Relaxed surfaces of MnAlGe (P4/nmm)

Miller indices refer to the conventional cell with roughly a = 3.9 Å, c = 5.9 Å. A slab's termination, or an adsorbate's site, needn't be the most stable one. Unless it was free, the lattice is the bulk crystal's, which may come from another functional.

A (001) slab with H added as an adsorbate (8 Al, 8 Ge, 1 H and 8 Mn atoms, net moment 17.9 μB), relaxed in RPBE with the first 16 atoms held:
25
Lattice="3.916 3.916 0 -3.916 3.916 0 0 0 23.8326" pbc="T T F"
Ge -0.979 2.937 5.709
Ge 2.937 2.937 5.709
Al 0.979 0.979 5.873
Al 0.979 4.895 5.873
Mn -0.979 0.979 7.65
Mn -2.937 2.937 7.65
Mn 0.979 2.937 7.65
Mn -0.979 4.895 7.65
Ge 0.979 0.979 9.351
Al -0.979 2.937 9.421
Al 2.937 2.937 9.421
Ge 0.979 4.895 9.351
Al 0.979 0.979 11.912
Al 0.979 4.895 11.912
Ge -0.979 2.937 11.981
Ge 2.937 2.937 11.981
Mn 0.998 2.937 13.662
Mn -0.979 4.914 13.662
Mn 2.937 4.877 13.662
Mn 0.961 6.853 13.662
Al -0.977 2.939 15.432
Ge 0.977 0.977 15.46
Ge 0.981 4.897 15.46
Al 2.935 2.935 15.563
H 2.932 2.932 17.16

A (001) slab (8 Al, 8 Ge and 8 Mn atoms, net moment 19 μB), relaxed in RPBE with the first 16 atoms held:
24
Lattice="3.916 3.916 0 -3.916 3.916 0 0 0 23.8326" pbc="T T F"
Ge -0.979 2.937 5.709
Ge 2.937 2.937 5.709
Al 0.979 0.979 5.873
Al 0.979 4.895 5.873
Mn -0.979 0.979 7.65
Mn -2.937 2.937 7.65
Mn 0.979 2.937 7.65
Mn -0.979 4.895 7.65
Ge 0.979 0.979 9.351
Al -0.979 2.937 9.421
Al 2.937 2.937 9.421
Ge 0.979 4.895 9.351
Al 0.979 0.979 11.912
Al 0.979 4.895 11.912
Ge -0.979 2.937 11.981
Ge 2.937 2.937 11.981
Mn -0.979 0.979 13.685
Mn -2.937 2.937 13.685
Mn 0.979 2.937 13.685
Mn -0.979 4.895 13.685
Al -0.979 2.937 15.467
Al 2.937 2.937 15.468
Ge 0.979 0.979 15.633
Ge 0.979 4.895 15.633
